Relaxed structures from a DFT study of cleavage through a sheet of Cr on Al sites in the (111) plane of Al (Fm-3m); 3.63 Cr per nm² or 1 per 4 primitive cells of the plane, neutral cell, cut between atomic planes 2.30 Å apart

They can include metastable forms, forms that only their symmetry keeps from distorting, and reference structures, such as a clean host or a free molecule. Many lattices were held, and may come from another functional. Learned potentials proposed many of the starting structures, and made any amorphous part.

A slab (27 Al and 1 Cr atoms, net moment 3.3 μB), relaxed in r2SCAN with the first 4 atoms held:
28
Lattice="5.6401 0 0 2.82 4.8844 0 0 0 26.3" pbc="T T F"
Al 1.408 0.812 13.158
Al 4.228 0.812 13.158
Al 2.818 3.254 13.158
Al 5.638 3.254 13.158
Al 1.408 0.812 6.212
Al 4.228 0.813 6.205
Al 2.819 3.253 6.205
Al 5.637 3.253 6.205
Al 2.819 1.626 8.531
Al 5.637 1.626 8.531
Al 4.228 4.067 8.531
Al 7.048 4.068 8.529
Al 1.408 2.439 10.839
Al 4.228 2.44 10.837
Al 2.819 4.882 10.839
Al 5.637 4.882 10.839
Al 2.815 1.624 15.466
Al 5.641 1.624 15.466
Al 4.228 4.072 15.466
Al 7.048 4.068 15.473
Al 4.228 2.44 17.743
Al 7.048 2.441 17.773
Al 5.639 4.881 17.773
Al 8.457 4.881 17.773
Cr 1.408 0.812 19.971
Al 4.228 0.828 20.091
Al 2.832 3.246 20.091
Al 5.624 3.246 20.091

A periodic cell of the crystal with a sheet of the guest (Al27Cr, net moment 3 μB), relaxed in r2SCAN with its height free:
{"group": "R-3m", "cell": {"a": 5.64, "c": 48.201}, "sites": [["Al", "6c", 0, 0, 0.1427], ["Al", "6c", 0, 0, 0.2855], ["Al", "6c", 0, 0, 0.4284], ["Al", "9e", 0, 0.5, 0], ["Al", "18h", 0, 0.5, 0.8572], ["Al", "18h", 0.0003, 0.5002, 0.5718], ["Al", "18h", 0.0012, 0.5006, 0.7136], ["Cr", "3a", 0, 0, 0]]}
